Relaxed structures: amorphous SiO2/HfO2 with an oxide layer of 75% Sc and 25% Na

Each slab has the added oxide between SiO2 below and HfO2 above. Learned potentials melted, quenched and relaxed it. DFT then relaxed only its middle, for up to 12 steps.

A slab (Hf24Na2O106Sc6Si24), relaxed in r2SCAN:
162
Lattice="10.5 0 0 0 10.5 0 0 0 29" pbc="T T F"
O 7.79 6.24 5.483
O 4.939 6.402 5.535
O 10.41 6.859 5.473
O 6.233 4.165 5.708
O 9.533 4.225 5.813
O 0.733 9.463 5.844
O 2.525 7.428 5.858
O 2.498 0.951 6.023
Si 6.339 5.727 6.038
O 10.414 1.648 6.129
O 7.831 2.153 6.105
Si 9.263 5.832 6.066
Si 0.988 7.881 6.193
O 5.089 1.95 6.267
Si 1.001 0.464 6.471
Si 9.294 2.764 6.539
Si 6.422 2.822 6.575
Si 3.802 6.824 6.65
Si 3.625 1.691 6.934
O 2.949 3.075 7.421
O 6.349 5.993 7.645
O 4.55 7.909 7.615
O 3.467 5.588 7.683
O 9.305 6.053 7.69
O 0.857 7.606 7.796
O 1.061 4.887 8.032
O 0.977 0.293 8.077
O 7.126 8.416 8.12
O 3.947 0.714 8.168
O 9.174 3.035 8.162
O 6.599 3.22 8.162
Si 2.572 4.368 8.295
Si 5.906 7.375 8.35
Si 0.24 6.236 8.425
O 9.079 9.995 8.808
O 6.504 0.295 8.913
Si 5.179 1.091 9.101
Si 7.905 3.385 9.14
Si 7.565 9.588 9.139
Si 0.077 10.458 9.383
O 2.825 3.978 9.79
O 8.003 4.811 9.919
O 5.592 7.251 9.907
O 0.212 6.384 10.008
O 4.882 2.261 10.062
O 0.878 9.295 10.167
O 0.053 1.244 10.393
O 7.626 2.333 10.386
O 7.404 9.012 10.634
Si 3.554 2.938 10.797
O 2.565 1.651 10.985
Si 6.39 7.841 11.203
Si 7.988 5.216 11.53
Si 0.293 6.315 11.645
Si 1.081 1.394 11.685
Si 1.252 9.033 11.745
O 7.163 6.574 11.805
O 3.945 3.843 12.001
O 2.797 8.67 11.998
Si 7.323 2.373 12.057
O 9.469 5.496 12.081
O 1.564 5.598 12.249
O 0.265 7.846 12.204
O 5.39 8.552 12.183
O 7.382 3.991 12.383
O 5.84 1.895 12.535
O 0.94 10.461 12.478
O 8.436 1.554 12.838
O 0.956 2.518 12.814
Si 4.058 9 13.019
O 4.101 0.111 13.135
Sc 2.295 4.009 13.104
Si 4.83 1.413 13.785
O 3.628 2.489 14.17
Sc 8.943 0.302 14.327
O 4.044 8.212 14.386
O 8.687 8.92 14.374
O 1.617 4.066 14.976
O 5.757 1.135 15.053
Hf 1.797 1.914 15.322
O 0.061 0.918 15.447
Na 4.682 4.417 15.409
Na 8.443 3.403 15.522
O 2.924 0.493 15.852
Sc 1.216 5.734 15.854
O 6.311 6.281 15.936
Sc 8.217 7.829 15.884
O 8.162 1.124 16.054
Sc 4.91 7.774 16.114
O 9.802 6.246 16.194
O 3.047 6.381 16.279
O 6.557 8.982 16.276
Hf 6.349 0.37 16.86
O 9.274 8.964 17.229
O 1.728 2.362 17.255
Hf 9.746 0.439 17.399
O 4.399 9.487 17.541
O 4.872 1.553 17.745
O 8.158 4.246 17.684
O 4.683 4.328 17.723
O 1.167 5.021 17.785
Sc 6.457 5.521 17.845
O 1.166 10.114 17.845
Hf 3.022 0.597 17.85
Hf 3.229 5.761 18.197
Hf 9.601 5.793 18.182
O 4.98 6.911 18.247
O 7.872 0.186 18.29
O 7.871 6.938 18.276
O 9.934 2.081 18.733
Hf 1.241 3.222 19.115
Hf 8.274 8.807 19.134
O 10.216 7.343 19.227
O 2.663 7.405 19.169
Hf 4.808 2.968 19.288
Hf 4.53 8.557 19.311
Hf 1.117 8.752 19.332
O 2.894 2.025 19.423
Hf 8.15 3.041 19.368
O 6.529 2.018 19.595
O 6.452 4.546 19.745
O 9.921 4.457 19.746
O 6.365 9.253 19.733
O 2.886 4.514 19.753
O 2.967 9.87 19.752
O 9.912 9.882 19.797
O 4.675 3.349 21.408
O 8.175 3.35 21.409
O 1.177 3.35 21.408
O 1.173 8.6 21.409
O 4.676 8.6 21.411
O 8.175 8.6 21.411
O 1.177 0.625 21.604
O 4.678 0.624 21.603
O 8.175 0.624 21.608
O 1.179 5.875 21.601
O 4.675 5.875 21.604
O 8.176 5.873 21.607
Hf 2.926 4.761 21.893
Hf 6.425 4.761 21.893
Hf 9.927 4.761 21.892
Hf 2.926 10.012 21.893
Hf 6.426 10.011 21.897
Hf 9.926 10.01 21.895
Hf 1.177 2.097 22.991
Hf 4.677 2.096 22.991
Hf 8.176 2.096 22.993
Hf 1.178 7.345 22.991
Hf 4.676 7.346 22.993
Hf 8.177 7.346 22.994
O 2.928 0.949 23.418
O 6.425 0.948 23.422
O 9.927 0.948 23.418
O 2.926 3.389 23.364
O 6.422 3.388 23.363
O 9.927 3.387 23.362
O 2.927 6.198 23.42
O 6.425 6.199 23.417
O 9.929 6.196 23.417
O 2.922 8.639 23.363
O 6.426 8.638 23.369
O 9.926 8.636 23.366

A slab (Hf24Na2O106Sc6Si24), relaxed in r2SCAN:
162
Lattice="10.5 0 0 0 10.5 0 0 0 29" pbc="T T F"
O 7.074 5.351 5.489
O 8.519 3.264 5.559
O 4.987 6.878 5.649
O 9.658 9.838 5.68
O 0.181 1.954 5.828
O 0.359 4.674 5.84
O 5.812 2.971 5.927
O 2.232 6.563 5.918
O 10.15 7.222 5.851
O 7.643 7.976 5.929
O 3.707 4.437 5.963
Si 6.57 6.749 6.139
Si 7.146 3.866 6.157
Si 9.993 3.36 6.251
Si 3.713 6.039 6.311
Si 0.732 6.16 6.42
Si 9.18 8.419 6.356
Si 0.029 0.477 6.479
O 3.584 1.677 6.572
Si 4.358 3.107 6.66
O 1.559 10.446 6.688
Si 2.772 0.63 7.53
O 6.54 6.491 7.727
O 7.267 3.893 7.782
O 9.779 0.637 7.924
O 9.819 3.483 7.862
O 3.912 6.239 7.915
O 0.684 6.24 8.05
O 9.44 8.628 7.975
O 3.672 9.899 8.132
O 4.418 3.445 8.231
Si 8.556 4.02 8.737
Si 5.299 6.483 8.739
O 2.139 1.494 8.758
Si 9.726 9.904 9
O 8.817 5.601 9.06
O 5.134 7.968 9.35
Si 10.359 6.052 9.442
Si 3.938 9.045 9.494
Si 4.672 3.824 9.776
O 0.611 9.847 9.799
O 5.32 5.338 9.875
O 8.484 9.794 10.009
O 2.627 8.292 10.111
Si 2.251 2.33 10.168
O 8.63 3.26 10.175
O 3.058 3.745 10.188
O 0.11 7.368 10.351
O 0.248 4.854 10.481
O 5.645 2.854 10.57
O 4.476 10.079 10.595
O 0.701 2.392 10.67
Si 1.141 8.584 10.678
Si 10.049 3.487 11.019
O 2.982 1.627 11.458
Si 8.055 9.925 11.568
O 8.008 0.968 11.86
O 6.61 9.21 11.875
Si 5.13 9.841 12.043
Sc 6.879 2.484 12.156
O 1.083 9.016 12.238
O 9.635 3.311 12.547
O 9.006 8.972 12.502
O 5.235 0.887 12.633
Si 3.956 1.929 12.733
Na 0.991 1.805 12.898
Na 7.865 6.892 12.939
O 4.705 3.365 12.974
O 4.252 8.901 12.987
O 6.906 4.706 13.414
Si 10.386 9.248 13.365
O 1.889 6.733 13.659
O 4.728 5.98 13.804
O 10.357 0.255 13.881
O 2.993 1.608 13.951
Si 5.381 4.51 14.001
O 9.669 5.741 13.952
O 7.28 2.317 14.138
Sc 8.674 3.949 14.215
Hf 3.62 7.498 14.208
Si 0.485 6.521 14.483
O 10.474 8.124 14.544
O 5.107 4.012 15.507
Sc 10.122 1.142 15.689
O 4.824 0.427 15.781
Sc 6.645 1.406 15.776
O 1.214 2.588 15.801
O 1.026 5.745 15.802
O 8.276 0.143 15.934
Hf 2.887 1.156 15.891
O 9.073 3.215 16.048
O 4.113 8.186 15.983
O 1.335 10.397 16.04
Hf 1.341 4.185 17.034
O 3.392 2.564 17.275
O 6.573 2.797 17.372
Hf 4.9 9.394 17.395
Hf 4.902 4.095 17.576
O 3.1 5.187 17.596
O 6.536 5.412 17.586
O 6.452 0.299 17.718
O 10.038 0.597 17.704
Sc 8.252 4.18 17.654
O 10.117 5.063 17.849
O 6.855 8.314 17.79
Hf 8.293 9.792 17.768
O 3.142 10.464 17.798
Sc 1.12 9.639 17.914
O 9.712 8.415 18.178
O 1.61 7.792 18.521
O 1.233 2.869 18.753
O 4.569 7.955 18.838
Hf 6.434 6.779 19.046
Hf 3.191 1.558 19.139
Hf 3.075 6.583 19.121
Hf 10.252 6.656 19.072
Hf 6.539 1.696 19.174
O 8.433 2.87 19.169
Hf 10.158 1.809 19.272
O 4.842 2.882 19.284
O 8.311 5.983 19.543
O 8.278 0.284 19.61
O 1.33 0.374 19.645
O 4.869 5.515 19.59
O 4.844 0.382 19.675
O 1.37 5.575 19.73
O 3.089 1.534 21.279
O 6.594 1.531 21.279
O 10.092 1.534 21.282
O 3.089 6.785 21.281
O 6.594 6.782 21.276
O 10.095 6.783 21.276
O 3.092 4.256 21.475
O 6.592 4.254 21.469
O 10.093 4.254 21.478
O 3.091 9.507 21.478
O 6.593 9.503 21.472
O 10.091 9.506 21.473
Hf 1.34 0.121 21.765
Hf 4.843 0.119 21.761
Hf 8.342 0.121 21.763
Hf 1.343 5.371 21.764
Hf 4.842 5.37 21.76
Hf 8.343 5.369 21.759
Hf 3.092 2.783 22.864
Hf 6.592 2.784 22.862
Hf 10.091 2.783 22.868
Hf 3.091 8.034 22.866
Hf 6.593 8.032 22.862
Hf 10.091 8.032 22.862
O 1.342 1.489 23.239
O 4.841 1.487 23.233
O 8.342 1.488 23.238
O 1.34 6.738 23.239
O 4.844 6.736 23.234
O 8.343 6.738 23.232
O 1.343 3.931 23.292
O 4.843 3.929 23.287
O 8.338 3.931 23.289
O 1.339 9.181 23.29
O 4.843 9.178 23.288
O 8.341 9.18 23.289

A slab (Hf24Na2O106Sc6Si24), relaxed in r2SCAN:
162
Lattice="10.5 0 0 0 10.5 0 0 0 28" pbc="T T F"
O 1.726 0.815 5.054
O 8.563 4.352 5.108
O 8.873 7.211 5.187
O 9.904 9.843 5.175
O 4.494 1.259 5.253
O 7.326 1.817 5.378
O 9.898 2.016 5.412
O 2.766 3.223 5.435
Si 0.227 0.651 5.716
Si 2.967 1.622 5.746
O 5.592 3.574 5.659
O 6.58 5.995 5.716
Si 8.563 2.838 5.793
Si 8.208 5.837 5.764
Si 5.797 2.002 5.921
O 1.761 5.754 5.94
Si 9.53 8.482 6.003
Si 2.728 4.519 6.389
Si 5.654 4.928 6.525
O 0.451 7.987 6.557
O 4.114 5.325 6.65
Si 1.43 6.865 7.091
O 8.553 8.902 7.216
O 0.432 0.506 7.332
O 2.876 1.287 7.341
O 8.64 5.703 7.335
O 8.455 3.114 7.407
O 5.712 1.647 7.492
O 2.737 7.598 7.721
O 2.188 3.916 7.804
O 6.353 4.644 7.971
Si 7.969 4.474 8.181
Si 1.719 0.686 8.316
O 0.811 6.047 8.343
O 6.681 10.021 8.634
Si 8.082 9.222 8.714
Si 6.233 1.066 8.905
Si 1.725 4.898 9.031
O 4.985 7.471 9.115
O 2.127 9.874 9.126
Si 3.389 7.225 9.181
O 7.67 7.813 9.429
O 9.211 10.143 9.386
O 1.672 1.792 9.492
O 3.128 5.621 9.473
O 7.559 1.641 9.624
Na 4.774 4.171 9.689
O 8.207 4.49 9.756
O 5.075 1.607 9.939
Si 6.253 7.461 10.151
Si 8.836 0.921 10.339
O 1.074 4.152 10.275
O 9.854 2.154 10.393
O 2.689 7.891 10.471
Si 0.88 2.574 10.651
O 6.281 5.937 10.725
Si 2.361 9.478 10.709
Si 7.32 4.706 11.139
O 6.034 8.638 11.229
O 6.361 3.373 11.347
O 3.782 10.081 11.263
Si 5.374 2.065 11.516
O 1.187 9.874 11.687
O 8.738 0.284 11.787
Si 5.13 9.706 12.05
O 6.006 0.663 12.181
O 1.273 2.239 12.168
O 4.127 2.548 12.363
O 8.171 5.052 12.399
Sc 0.154 0.514 12.998
O 5.002 9.13 13.505
Sc 7.874 0.202 13.64
Sc 2.654 2.388 13.755
O 9.061 1.68 13.904
O 9.562 9.566 14.064
Sc 7.992 5.354 14.36
O 10.082 4.624 14.538
O 5.807 5.145 14.514
O 1.176 1.23 14.612
O 3.686 0.824 14.833
O 2.092 4.158 14.897
O 0.863 6.91 14.857
Na 5.869 2.688 15.102
Si 0.902 5.314 15.155
O 6.743 0.293 15.28
O 8.366 7.14 15.266
Sc 9.807 2.728 15.362
Hf 5.034 9.608 15.443
Hf 10.013 8.304 15.468
O 7.96 3.827 15.602
O 5.338 7.528 15.719
Si 5.17 5.91 15.758
Hf 2.274 0.64 16.368
O 3.832 5.42 16.574
O 0.777 9.608 16.63
O 0.84 5.242 16.83
O 3.592 9.628 16.826
O 0.955 2.358 16.933
O 3.497 2.222 17.036
O 8.888 2.03 17.055
O 6.228 5.581 17.052
Sc 7.327 7.463 17.175
O 8.894 8.857 17.214
O 6.186 9.35 17.237
O 6.334 2.229 17.292
Hf 2.471 3.925 17.302
Hf 7.503 0.483 17.502
Hf 7.651 3.967 17.611
O 8.643 5.952 17.768
Hf 10.304 2.088 18.636
Hf 10.469 9.367 18.56
Hf 4.852 2.166 18.714
Hf 10.353 5.578 18.656
Hf 4.895 5.831 18.733
Hf 4.707 9.215 18.71
O 9.083 0.37 18.838
O 3.822 4.044 18.816
O 3.772 7.443 18.797
O 9.189 3.796 18.892
O 1.13 0.473 19.032
O 3.863 0.482 19.025
O 1.211 3.951 19.046
O 0.595 7.456 18.974
O 6.376 7.404 19.062
O 6.399 0.513 19.156
O 6.349 4.031 19.168
O 5.212 2.21 20.769
O 10.463 2.21 20.763
O 5.21 5.712 20.77
O 10.46 5.711 20.765
O 5.209 9.211 20.77
O 10.46 9.21 20.764
O 2.491 2.211 20.963
O 7.739 2.212 20.967
O 2.489 5.71 20.964
O 7.737 5.714 20.968
O 2.488 9.211 20.964
O 7.737 9.212 20.967
Hf 1.377 0.461 21.247
Hf 1.378 3.959 21.248
Hf 1.376 7.46 21.248
Hf 6.626 0.462 21.255
Hf 6.628 3.962 21.253
Hf 6.624 7.462 21.257
Hf 3.963 2.209 22.354
Hf 9.215 2.211 22.351
Hf 3.961 5.709 22.354
Hf 9.213 5.711 22.351
Hf 3.96 9.21 22.354
Hf 9.213 9.21 22.351
O 0.008 0.462 22.719
O 5.257 0.46 22.727
O 0.009 3.959 22.719
O 5.258 3.96 22.724
O 0.008 7.461 22.722
O 5.256 7.461 22.729
O 2.816 0.461 22.777
O 8.068 0.462 22.78
O 2.817 3.961 22.778
O 8.069 3.963 22.779
O 2.815 7.461 22.776
O 8.069 7.463 22.78

A slab (Hf24Na2O106Sc6Si24), relaxed in r2SCAN:
162
Lattice="10.5 0 0 0 10.5 0 0 0 28" pbc="T T F"
O 9.453 1.031 5.038
O 0.976 9.902 5.03
O 2.692 1.472 5.05
O 9.105 8.671 5.237
O 3.424 9.337 5.223
O 3.265 4.152 5.273
O 4.354 6.725 5.296
O 8.498 3.562 5.42
Si 9.963 10.041 5.549
Si 2.359 10.477 5.645
O 0.69 3.065 5.668
O 5.934 4.643 5.708
Si 9.647 2.476 5.833
Si 2.338 2.895 5.8
O 8.193 6.123 5.763
Si 4.397 5.188 5.911
Si 4.208 8.184 6.043
Si 7.524 4.675 6.148
O 5.645 8.907 6.322
Si 8.807 7.499 6.37
O 10.143 7.243 7.233
O 9.979 10.101 7.172
O 2.252 0.192 7.277
O 9.347 2.107 7.396
O 2.799 2.696 7.357
O 3.351 7.867 7.396
O 7.481 0.161 7.523
O 3.961 5.355 7.479
O 7.769 8.031 7.477
Si 6.704 9.219 7.507
O 7.533 4.379 7.734
Si 9.003 0.622 7.953
Si 2.952 1.328 8.222
Si 3.072 6.487 8.232
O 1.5 6.109 8.365
O 4.458 0.77 8.485
Si 0.064 6.696 8.68
O 6.013 9.315 8.969
Si 7.994 4.886 9.237
O 9.503 5.558 9.159
O 9.502 0.541 9.455
O 1.982 1.39 9.508
Si 5.46 0.196 9.633
O 3.327 6.907 9.773
O 0.566 7.804 9.8
O 6.445 1.46 9.939
O 7.035 5.908 10.047
O 8.079 3.538 10.153
Sc 0.773 10.375 10.177
Na 10.404 2.695 10.444
Si 2.138 7.775 10.495
O 2.426 9.317 10.596
Si 7.231 2.401 10.994
O 4.991 10.189 11.108
O 8.463 1.539 11.6
Si 7.095 6.46 11.62
O 6.38 7.924 11.638
O 9.422 9.369 11.83
O 1.95 7.065 11.909
O 0.916 0.727 11.955
O 6.259 2.987 12.145
O 8.624 6.498 12.12
Si 8.544 0.096 12.342
Si 5.776 9.289 12.262
Na 3.119 0.08 12.434
O 6.242 5.51 12.616
O 7.023 10.249 12.718
O 0.084 2.876 13.024
Sc 9.562 7.813 13.231
Si 0.346 1.294 13.313
Si 6.05 4.087 13.396
Si 2.118 7.022 13.503
O 4.751 9.116 13.46
O 9.34 0.639 13.741
O 1.739 5.453 13.764
O 4.564 4.113 14.071
O 1.095 8.171 14.052
O 3.513 6.995 14.288
Hf 0.211 4.282 14.382
O 8.428 8.644 14.505
O 1.353 0.913 14.551
O 7.135 3.779 14.553
O 9.841 6.065 14.908
Hf 3.358 5.098 15.326
O 1.75 3.539 15.378
Sc 4.82 8.328 15.369
O 6.203 10.152 15.571
Hf 8.238 10.243 15.557
O 9.695 3.231 15.824
Sc 1.298 9.427 15.792
O 4.832 6.243 16.21
O 3.253 9.162 16.229
O 10.174 0.246 16.316
Hf 0.747 1.977 16.295
Si 0.043 6.506 16.31
Sc 7.752 3.5 16.407
O 1.646 6.17 16.393
O 10.377 8.083 16.52
O 7.509 1.542 16.944
O 4.606 2.206 17
Hf 5.615 0.596 17.269
O 8.267 9.357 17.345
O 7.062 5.2 17.41
O 3.333 4.495 17.495
O 10.053 5.6 17.57
O 5.325 8.905 17.605
O 1.939 1.687 17.691
O 1.505 9.492 17.902
Hf 5.055 5.576 18.121
Hf 10.15 8.91 18.442
Hf 3.333 8.999 18.399
Hf 1.791 5.613 18.508
Hf 3.449 2.509 18.626
O 8.657 3.471 18.595
O 3.487 6.916 18.651
Hf 7.032 8.713 18.719
O 3.998 0.402 18.761
Hf 8.404 5.456 18.82
Sc 8.394 1.536 18.944
O 8.7 7.493 18.97
O 6.635 0.241 19.101
O 9.856 0.224 19.225
O 1.345 3.81 19.157
O 5.241 3.789 19.16
O 6.155 6.961 19.191
O 0.813 7.283 19.189
O 2.188 1.979 20.759
O 7.438 1.979 20.761
O 2.187 5.473 20.757
O 7.437 5.475 20.762
O 2.186 8.978 20.755
O 7.435 8.977 20.76
O 4.91 1.974 20.949
O 10.16 1.982 20.956
O 4.909 5.471 20.954
O 10.158 5.477 20.953
O 4.908 8.973 20.951
O 10.158 8.978 20.955
Hf 0.774 0.229 21.241
Hf 6.025 0.225 21.242
Hf 0.777 3.73 21.244
Hf 6.027 3.723 21.242
Hf 0.772 7.227 21.239
Hf 6.023 7.223 21.243
Hf 3.442 1.973 22.343
Hf 8.69 1.978 22.346
Hf 3.438 5.471 22.343
Hf 8.69 5.476 22.346
Hf 3.436 8.972 22.34
Hf 8.687 8.976 22.345
O 2.144 0.224 22.714
O 7.393 0.227 22.717
O 2.146 3.727 22.719
O 7.396 3.727 22.719
O 2.142 7.228 22.71
O 7.392 7.23 22.718
O 4.586 0.223 22.764
O 9.835 0.228 22.767
O 4.588 3.72 22.768
O 9.838 3.729 22.772
O 4.583 7.221 22.767
O 9.834 7.226 22.768

A slab (Hf24Na2O106Sc6Si24), relaxed in r2SCAN:
162
Lattice="10.5 0 0 0 10.5 0 0 0 29" pbc="T T F"
O 9.097 1.572 5.425
O 8.231 4.339 5.514
O 7.171 6.848 5.516
O 8.261 9.441 5.571
O 0.413 10.182 5.815
Si 9.341 0.075 6.077
Si 8.939 3.014 6.217
O 5.529 4.785 6.186
Si 7.1 5.345 6.196
Si 7.196 8.347 6.203
O 5.653 8.899 6.221
O 3.192 10.084 6.166
O 5.599 0.946 6.4
O 2.897 3.779 6.639
O 10.487 3.394 6.728
Si 4.717 10.113 6.786
Si 1.708 10.411 6.798
O 1.726 1.472 7.237
O 7.702 2.66 7.241
Si 4.393 4.19 7.244
Si 1.526 3.075 7.302
Si 6.295 1.896 7.538
O 9.164 0.213 7.694
O 7.702 8.119 7.733
O 7.541 5.536 7.755
O 5.116 2.912 7.94
O 1.435 9.415 8.055
O 4.487 10.1 8.395
O 4.138 5.215 8.477
O 6.744 0.899 8.729
Si 7.386 6.855 8.699
O 1.603 3.578 8.835
Si 8.28 0.438 9.015
O 5.848 6.997 9.198
O 0.336 1.236 9.499
Si 1.234 10.342 9.467
Si 5.267 5.496 9.673
O 9.604 3.743 9.783
Si 0.53 2.87 9.918
O 6.599 4.381 9.933
Si 4.005 9.915 9.897
O 2.671 0.324 9.992
O 8.591 9.698 10.004
O 8.241 7.084 10.058
O 8.29 1.752 10.212
O 3.71 8.366 10.22
Si 8.062 3.419 10.378
O 0.717 9.219 10.457
O 5.037 0.019 10.941
O 4.308 5.83 10.957
Si 8.474 8.393 11.029
O 1.165 2.851 11.38
Si 3.6 7.279 11.412
O 1.967 7.129 11.654
Si 0.841 8.319 11.784
O 3.733 2.181 11.934
O 8.109 3.781 11.932
O 9.775 7.89 11.899
O 7.405 8.99 12.098
Si 4.895 1.084 12.168
O 6.378 1.683 12.31
Si 2.272 2.595 12.602
Sc 7.987 0.637 12.723
O 4.414 7.647 12.741
O 1.306 9.207 13.024
Na 4.169 5.197 13.319
O 1.786 1.276 13.44
O 4.645 0.18 13.493
Si 7.921 3.802 13.532
O 2.408 3.897 13.459
Sc 5.871 8.727 13.581
O 9.896 0.362 13.894
O 6.465 4.456 14.002
Si 0.986 10.481 13.992
O 8.165 2.32 14.128
O 8.984 4.819 14.164
Na 0.816 5.039 14.371
O 7.155 10.376 14.422
O 7.204 7.56 14.764
Sc 5.46 0.877 15.264
O 1.59 9.976 15.449
Si 5.784 4.448 15.517
O 5.085 9.217 15.496
Sc 8.609 0.874 15.555
O 4.635 5.563 15.569
Hf 8.366 6.135 15.59
O 5.516 2.883 15.806
O 10.293 6.254 15.903
O 9.14 9.547 16.126
Sc 7.143 8.926 16.285
Hf 3.348 9.496 16.425
O 3.999 0.9 16.683
O 6.832 5.051 16.661
O 6.8 0.552 16.994
O 3.315 7.568 17.128
O 8.458 7.307 17.318
O 9.168 1.287 17.432
O 9.137 4.356 17.561
Hf 4.846 6.298 17.586
Hf 10.372 9.792 17.649
O 1.082 1.018 17.674
O 1.221 4.38 17.714
O 6.067 7.931 17.699
Sc 4.941 2.441 17.799
O 0.774 7.989 17.755
O 4.292 4.321 17.872
Hf 10.347 6.105 17.908
Hf 10.366 2.776 18.146
O 3.317 9.666 18.498
O 8.841 9.556 18.901
Hf 7.641 0.81 18.996
Hf 2.664 4.376 19.138
Hf 7.777 4.432 19.127
Hf 7.529 7.809 19.122
Hf 2.342 7.865 19.071
Hf 2.37 0.824 19.178
O 3.572 2.406 19.229
O 6.412 2.595 19.221
O 3.623 6.264 19.262
O 6.337 6 19.435
O 8.907 6.112 19.447
O 8.91 2.682 19.516
O 1.15 6.142 19.572
O 1.069 9.676 19.637
O 6.479 9.718 19.634
O 1.15 2.666 19.667
O 2.273 0.88 21.23
O 7.525 0.888 21.236
O 2.276 4.384 21.231
O 7.526 4.378 21.236
O 2.275 7.882 21.235
O 7.524 7.882 21.235
O 4.997 0.884 21.425
O 10.246 0.882 21.425
O 4.998 4.381 21.429
O 10.248 4.384 21.427
O 4.998 7.882 21.43
O 10.246 7.883 21.429
Hf 0.862 2.633 21.711
Hf 6.115 2.633 21.722
Hf 0.863 6.134 21.717
Hf 6.112 6.131 21.719
Hf 0.863 9.633 21.715
Hf 6.112 9.634 21.717
Hf 3.526 0.881 22.815
Hf 8.778 0.882 22.82
Hf 3.526 4.38 22.817
Hf 8.778 4.381 22.82
Hf 3.527 7.881 22.819
Hf 8.777 7.882 22.819
O 2.232 2.633 23.185
O 4.673 2.63 23.244
O 7.483 2.635 23.199
O 9.926 2.631 23.24
O 2.232 6.133 23.192
O 4.673 6.131 23.243
O 7.483 6.134 23.192
O 9.924 6.132 23.243
O 2.232 9.636 23.19
O 4.673 9.632 23.241
O 7.482 9.636 23.19
O 9.924 9.633 23.243

A slab (Hf24Na2O106Sc6Si24), relaxed in r2SCAN:
162
Lattice="10.5 0 0 0 10.5 0 0 0 29" pbc="T T F"
O 8.393 4.509 5.312
O 8.244 7.063 5.302
O 7.973 9.884 5.386
O 0.347 5.81 5.523
O 7.394 2.097 5.654
O 5.726 4.216 5.787
O 3.001 4.612 5.816
Si 9.213 5.822 5.838
O 9.852 1.128 5.99
Si 7.237 3.66 6.09
Si 8.273 8.459 6.143
Si 8.248 0.815 6.162
O 0.649 3.451 6.233
Si 1.443 4.853 6.326
O 4.195 2.248 6.423
Si 4.308 3.884 6.51
O 9.821 8.393 6.58
Si 0.405 1.994 6.87
O 1.873 1.411 7.121
O 1.326 9.439 7.39
Si 3.43 1.327 7.51
O 9.158 5.789 7.465
O 7.431 8.527 7.558
O 3.8 10.243 7.615
O 7.784 0.582 7.716
O 7.485 3.846 7.703
O 1.698 5.361 7.857
Si 0.031 8.687 7.982
O 4.382 4.26 8.114
O 3.086 7.684 8.177
Si 2.68 9.255 8.238
O 10.147 2.132 8.265
Si 8.338 4.94 8.561
Si 7.905 9.722 8.597
Si 1.965 6.646 8.796
O 0.535 7.417 8.853
O 9.495 9.501 8.927
O 3.798 1.893 8.982
Si 4.192 3.379 9.483
O 9.419 4.23 9.568
O 7.329 5.65 9.58
Si 9.876 2.639 9.763
O 2.621 9.727 9.835
O 6.901 9.95 9.803
O 8.759 1.704 10.419
O 2.156 6.423 10.361
O 5.457 3.033 10.492
O 3.123 3.982 10.475
O 0.718 2.678 10.678
O 4.955 6.025 10.813
Si 6.539 6.169 10.889
O 7.121 7.682 10.967
Na 10.46 5.747 11.081
O 4.846 8.926 11.086
Si 6.467 9.124 11.112
Si 3.576 9.899 11.124
O 4.218 0.844 11.6
Hf 3.214 5.487 11.759
Si 5.183 2.222 11.867
Sc 8.403 1.573 12.303
Si 0.766 2.965 12.309
O 7.018 5.583 12.36
O 7.031 9.927 12.383
O 2.645 9.615 12.469
O 1.503 4.418 12.566
O 6.55 2.069 12.653
O 9.707 3.002 12.744
O 4.142 2.794 13.006
O 1.502 1.748 13.103
O 2.38 7.014 13.093
O 0.184 8.535 13.266
O 4.608 5.437 13.428
Si 1.818 8.467 13.351
Sc 3.179 1.016 13.658
Si 6.119 6.051 13.655
O 6.088 7.622 13.921
O 8.936 0.398 14.065
Sc 6.633 9.462 14.253
Na 1.391 5.482 14.554
Sc 4.532 3.844 14.686
O 4.859 10.411 14.741
O 1.929 9.094 14.899
O 6.585 5.184 14.978
Hf 10.055 9.349 15.003
O 8.595 2.788 15.366
O 8.294 8.626 15.449
Si 8.584 1.214 15.458
O 3.353 1.912 15.483
O 3.009 4.513 15.736
O 5.845 2.788 15.851
O 7.202 0.493 15.977
O 9.848 0.61 16.303
Hf 5.087 1.049 16.385
Hf 7.394 3.994 16.363
Sc 2.188 8.816 16.897
Hf 2.531 3.119 16.985
O 0.113 8.801 16.957
O 0.59 3.119 17.358
Sc 7.714 9.092 17.36
O 2.002 0.196 17.519
O 8.62 5.048 17.613
O 1.716 6.917 17.634
O 6.165 7.664 17.848
O 5.649 10.092 17.764
O 4.118 2.243 17.91
O 6.166 4.483 17.951
Hf 0.173 0.299 18.175
O 8.159 2.559 18.22
O 3.709 8.33 18.339
O 8.595 7.539 18.354
O 3.039 4.505 18.518
Si 5.234 8.798 18.644
Hf 9.801 3.625 18.735
O 8.528 10.368 18.7
Hf 7.152 6.15 18.812
Hf 0.033 7.252 18.789
Hf 3.181 6.464 19.113
Hf 4.812 3.662 19.197
O 0.415 9.193 19.479
O 10.492 1.754 19.612
O 5.94 2.045 19.742
O 10.149 5.323 19.671
O 5.071 5.727 19.711
Hf 7.864 1.387 19.793
O 1.606 6.627 20.128
O 5.698 8.829 20.144
O 7.336 6.219 20.783
O 8.828 3.028 21.013
O 9.57 7.424 20.964
O 3.87 3.741 21.317
O 6.501 0.36 21.426
O 6.398 3.807 21.436
O 3.937 7.211 21.441
Hf 10.295 9.271 21.391
O 3.887 0.362 21.477
O 9.208 0.464 21.454
Hf 0.446 5.83 21.642
O 1.116 3.834 21.66
Hf 5.377 2.088 21.812
Hf 5.483 5.621 21.843
Hf 0.045 2.032 21.919
O 1.188 0.175 21.984
O 1.209 7.779 22.19
Hf 5.284 9.301 22.155
Hf 8.059 7.043 22.514
O 6.083 7.569 22.644
Hf 7.97 3.735 22.838
O 9.362 5.467 22.85
Hf 7.838 0.421 22.991
Hf 2.663 3.837 22.962
O 8.798 8.942 22.953
Hf 2.763 0.557 23.123
Hf 2.904 7.184 23.099
O 6.731 2.174 23.321
O 6.932 5.409 23.34
O 4.01 2.158 23.353
O 4.089 5.449 23.362
O 1.634 5.593 23.404
O 9.206 2.091 23.472
O 1.533 2.167 23.525
O 3.464 9.139 23.548
O 6.221 9.978 23.73
